Relaxed structures: Fm-3m Ag(111) on I-42m Cu2CdSnTe4(101)

12 cells of Ag(111) on 2 of Cu2CdSnTe4(101), with [2-31] along [11-1]; the film is strained by +1.1% and −1.8% in the plane and +0.4% along its normal. The learned potential PET-MAD placed the film on the substrate, for up to three pairs of terminations. DFT then relaxed up to 6 Å on each side of the interface, with the rest of the substrate held and the rest of the film rigid, and the same atoms of each slab alone.

The interface (Ag60Cd8Cu16Sn8Te32), relaxed in r2SCAN+rVV10:
124
Lattice="-3.1068 6.9127 0 -9.3205 -6.9127 0 0 0 46.08" pbc="T T F"
Te -10.377 0.391 6.768
Te -4.164 0.391 6.768
Cu -5.933 -1.012 7.633
Cu -2.826 5.901 7.633
Cd -8.716 -4.82 8.328
Cd -5.61 2.093 8.328
Te -7.907 -2.07 8.636
Te -4.8 4.843 8.636
Cu -9.545 -0.042 9.163
Cu -3.331 -0.042 9.163
Te -7.81 1.739 10.068
Te -1.597 1.739 10.068
Sn -6.188 -2.861 10.688
Sn -3.082 4.052 10.688
Te -10.894 -0.603 11.289
Te -4.681 -0.603 11.289
Cu -9.32 -5.62 12.071
Cu -6.214 1.293 12.071
Te -7.755 -3.736 12.848
Te -4.648 3.177 12.848
Cd -9.32 -1.465 13.459
Cd -3.107 -1.465 13.459
Te -7.755 0.805 14.07
Te -1.541 0.805 14.07
Cu -6.214 -4.223 14.847
Cu -3.107 2.689 14.847
Te -10.886 -2.328 15.646
Te -4.673 -2.328 15.646
Sn -6.214 -0.069 16.235
Sn -3.107 6.844 16.235
Te -7.78 -4.722 16.823
Te -4.673 2.19 16.823
Cu -9.32 -2.827 17.622
Cu -6.214 4.086 17.622
Te -7.755 -0.943 18.399
Te -1.541 -0.943 18.399
Cd -9.321 1.327 19.01
Cd -3.107 1.327 19.01
Te -10.861 -3.315 19.621
Te -4.648 -3.315 19.621
Cu -6.214 -1.431 20.398
Cu -3.107 5.482 20.398
Te -10.886 0.465 21.197
Te -4.673 0.465 21.197
Sn -9.32 -4.189 21.785
Sn -6.214 2.724 21.785
Te -7.78 -1.93 22.373
Te -4.673 4.983 22.373
Cu -9.283 -0.014 23.137
Cu -3.055 0.003 23.135
Te -7.816 1.931 23.94
Te -1.542 1.905 23.961
Cd -3.217 4.124 24.646
Cd -6.308 -2.721 24.664
Te -10.854 -0.573 25.079
Te -4.652 -0.483 25.072
Cu -9.122 -5.486 25.806
Cu -6.092 1.495 25.772
Te -7.774 -3.63 26.923
Te -4.775 3.368 26.901
Sn -9.732 -1.549 27.475
Sn -3.45 -1.369 27.464
Te -7.718 0.531 27.614
Te -1.617 0.899 27.584
Ag -6.705 -3.967 29.708
Ag -9.014 -5.735 29.825
Ag -6.912 -1.092 29.844
Ag -4.833 3.495 29.842
Ag -2.485 5.23 29.787
Ag -4.363 -2.244 29.913
Ag -9.555 0.096 29.93
Ag -4.604 0.615 29.862
Ag -2.282 2.379 29.893
Ag -9.269 -2.847 29.968
Ag -1.972 -0.567 29.995
Ag -7.179 1.859 29.969
Ag -8.315 -4.238 32.199
Ag -10.922 -3.072 32.242
Ag -6.012 -2.501 32.18
Ag -11.172 -0.179 32.223
Ag -6.239 0.387 32.244
Ag -8.847 1.562 32.246
Ag -3.93 2.107 32.212
Ag -6.503 3.288 32.244
Ag -4.155 4.988 32.223
Ag -8.561 -1.324 32.253
Ag -3.658 -0.751 32.267
Ag -1.326 0.983 32.267
Ag -9.957 -4.447 34.584
Ag -7.627 -2.719 34.584
Ag -10.216 -1.567 34.584
Ag -5.297 -0.991 34.584
Ag -7.886 0.161 34.584
Ag -2.967 0.737 34.584
Ag -10.475 1.313 34.584
Ag -5.556 1.889 34.584
Ag -8.145 3.041 34.584
Ag -3.226 3.618 34.584
Ag -5.815 4.77 34.584
Ag -3.485 6.498 34.584
Ag -9.018 -5.822 36.935
Ag -6.688 -4.094 36.935
Ag -9.277 -2.942 36.935
Ag -4.358 -2.366 36.935
Ag -6.947 -1.214 36.935
Ag -2.028 -0.638 36.935
Ag -9.536 -0.062 36.935
Ag -4.617 0.514 36.935
Ag -7.206 1.666 36.935
Ag -2.287 2.243 36.935
Ag -4.876 3.395 36.935
Ag -2.546 5.123 36.935
Ag -8.334 -4.312 39.309
Ag -10.923 -3.16 39.309
Ag -6.004 -2.584 39.309
Ag -8.593 -1.432 39.309
Ag -3.674 -0.856 39.309
Ag -11.182 -0.28 39.309
Ag -6.263 0.296 39.309
Ag -1.344 0.872 39.309
Ag -8.852 1.448 39.309
Ag -3.933 2.024 39.309
Ag -6.522 3.176 39.309
Ag -4.192 4.905 39.309

The strained slab of Fm-3m Ag(111) alone (Ag60), relaxed in r2SCAN+rVV10:
60
Lattice="-3.1068 6.9127 0 -9.3205 -6.9127 0 0 0 23.04" pbc="T T F"
Ag -9.002 -5.719 6.794
Ag -6.673 -3.99 6.796
Ag -9.262 -2.839 6.796
Ag -4.343 -2.263 6.796
Ag -6.931 -1.109 6.795
Ag -2.011 -0.533 6.8
Ag -9.521 0.042 6.796
Ag -4.603 0.618 6.796
Ag -7.191 1.77 6.795
Ag -2.272 2.347 6.796
Ag -4.861 3.498 6.795
Ag -2.53 5.226 6.795
Ag -8.32 -4.214 9.167
Ag -10.909 -3.06 9.167
Ag -5.99 -2.485 9.167
Ag -8.578 -1.333 9.167
Ag -3.66 -0.758 9.167
Ag -11.168 -0.181 9.167
Ag -6.249 0.395 9.167
Ag -1.33 0.971 9.166
Ag -8.839 1.548 9.166
Ag -3.919 2.124 9.167
Ag -6.508 3.275 9.167
Ag -4.178 5.003 9.168
Ag -9.971 -4.443 11.521
Ag -7.641 -2.714 11.521
Ag -10.23 -1.562 11.521
Ag -5.311 -0.986 11.521
Ag -7.9 0.166 11.521
Ag -2.981 0.742 11.521
Ag -10.489 1.318 11.521
Ag -5.57 1.894 11.521
Ag -8.159 3.046 11.521
Ag -3.24 3.622 11.521
Ag -5.829 4.774 11.521
Ag -3.499 6.503 11.521
Ag -9.032 -5.817 13.872
Ag -6.702 -4.089 13.872
Ag -9.291 -2.937 13.872
Ag -4.372 -2.361 13.872
Ag -6.961 -1.209 13.872
Ag -2.042 -0.633 13.872
Ag -9.55 -0.057 13.872
Ag -4.631 0.519 13.872
Ag -7.22 1.671 13.872
Ag -2.3 2.247 13.872
Ag -4.889 3.399 13.872
Ag -2.559 5.128 13.872
Ag -8.348 -4.308 16.246
Ag -10.937 -3.155 16.246
Ag -6.018 -2.579 16.246
Ag -8.607 -1.427 16.246
Ag -3.688 -0.851 16.246
Ag -11.196 -0.275 16.246
Ag -6.277 0.301 16.246
Ag -1.358 0.877 16.246
Ag -8.866 1.453 16.246
Ag -3.947 2.029 16.246
Ag -6.536 3.181 16.246
Ag -4.206 4.909 16.246

The interface (Ag60Cd8Cu16Sn8Te32), relaxed in r2SCAN+rVV10:
124
Lattice="-3.1068 6.9127 0 -9.3205 -6.9127 0 0 0 46.08" pbc="T T F"
Te -7.953 1.602 7.02
Te -1.74 1.602 7.02
Te -10.712 -0.625 7.845
Te -4.498 -0.625 7.845
Sn -5.81 -3.057 8.085
Sn -2.703 3.855 8.085
Cu -9.253 -5.799 8.842
Cu -6.146 1.114 8.842
Te -7.888 -3.772 9.749
Te -4.781 3.14 9.749
Cd -9.384 -1.401 10.25
Cd -3.17 -1.401 10.25
Te -7.711 0.783 10.889
Te -1.497 0.783 10.889
Cu -6.203 -4.242 11.662
Cu -3.097 2.671 11.662
Te -10.886 -2.328 12.487
Te -4.673 -2.328 12.487
Sn -6.214 -0.069 13.075
Sn -3.107 6.844 13.075
Te -7.78 -4.722 13.663
Te -4.673 2.19 13.663
Cu -9.32 -2.827 14.463
Cu -6.214 4.086 14.463
Te -7.755 -0.943 15.239
Te -1.541 -0.943 15.239
Cd -9.321 1.327 15.85
Cd -3.107 1.327 15.85
Te -10.861 -3.315 16.461
Te -4.648 -3.315 16.461
Cu -6.214 -1.431 17.238
Cu -3.107 5.482 17.238
Te -10.886 0.465 18.037
Te -4.673 0.465 18.037
Sn -9.32 -4.189 18.626
Sn -6.214 2.724 18.626
Te -7.78 -1.93 19.214
Te -4.673 4.983 19.214
Cu -9.32 -0.034 20.013
Cu -3.107 -0.034 20.013
Te -7.755 1.85 20.79
Te -1.541 1.85 20.79
Cd -6.214 -2.793 21.401
Cd -3.107 4.12 21.401
Te -10.861 -0.522 22.012
Te -4.648 -0.522 22.012
Cu -9.321 -5.551 22.789
Cu -6.214 1.362 22.789
Te -4.747 3.288 23.527
Te -7.741 -3.67 23.616
Sn -9.391 -1.447 24.19
Sn -3.179 -1.38 24.23
Te -7.705 0.714 24.803
Te -1.554 0.842 24.76
Cu -3.086 2.791 25.367
Cu -5.941 -4.135 25.479
Te -11.203 -2.07 26.276
Te -4.687 -2.158 26.527
Te -7.636 -4.846 27.314
Cd -6.928 -0.345 27.345
Cd -0.613 0.125 27.342
Te -4.529 1.767 27.275
Cu -6.962 2.536 27.418
Cu -9.72 -3.497 27.616
Ag -3.636 0.053 29.515
Ag -8.814 2.314 29.508
Ag -10.923 -2.282 29.642
Ag -8.58 -0.57 29.605
Ag -1.331 1.766 29.614
Ag -6.536 4.076 29.579
Ag -5.99 -1.707 29.658
Ag -11.183 0.529 29.678
Ag -6.285 1.175 29.675
Ag -3.911 2.969 29.668
Ag -4.221 5.779 29.713
Ag -8.279 -3.404 29.763
Ag -4.323 -1.439 31.948
Ag -9.02 -4.929 32.028
Ag -6.653 -3.201 32.021
Ag -9.265 -2.025 32.002
Ag -11.849 -0.889 32.02
Ag -6.934 -0.314 32.017
Ag -2.028 0.272 32.004
Ag -9.529 0.847 31.971
Ag -4.608 1.399 31.987
Ag -7.212 2.565 31.969
Ag -2.28 3.132 31.991
Ag -4.873 4.281 32.005
Ag -7.361 -4.693 34.348
Ag -9.95 -3.54 34.348
Ag -5.031 -2.964 34.348
Ag -7.62 -1.812 34.348
Ag -2.701 -1.236 34.348
Ag -10.209 -0.66 34.348
Ag -5.29 -0.084 34.348
Ag -0.371 0.492 34.348
Ag -7.879 1.068 34.348
Ag -2.96 1.644 34.348
Ag -5.549 2.796 34.348
Ag -3.219 4.524 34.348
Ag -8.301 -3.318 36.699
Ag -10.89 -2.165 36.699
Ag -5.971 -1.589 36.699
Ag -8.56 -0.437 36.699
Ag -3.64 0.139 36.699
Ag -11.149 0.715 36.699
Ag -6.229 1.291 36.699
Ag -1.31 1.867 36.699
Ag -8.819 2.443 36.699
Ag -3.899 3.019 36.699
Ag -6.488 4.171 36.699
Ag -4.158 5.899 36.699
Ag -8.985 -4.827 39.073
Ag -6.655 -3.099 39.073
Ag -9.244 -1.947 39.073
Ag -4.324 -1.371 39.073
Ag -11.833 -0.795 39.073
Ag -6.913 -0.219 39.073
Ag -1.994 0.357 39.073
Ag -9.503 0.933 39.073
Ag -4.583 1.509 39.073
Ag -7.172 2.661 39.073
Ag -2.253 3.237 39.073
Ag -4.842 4.389 39.073
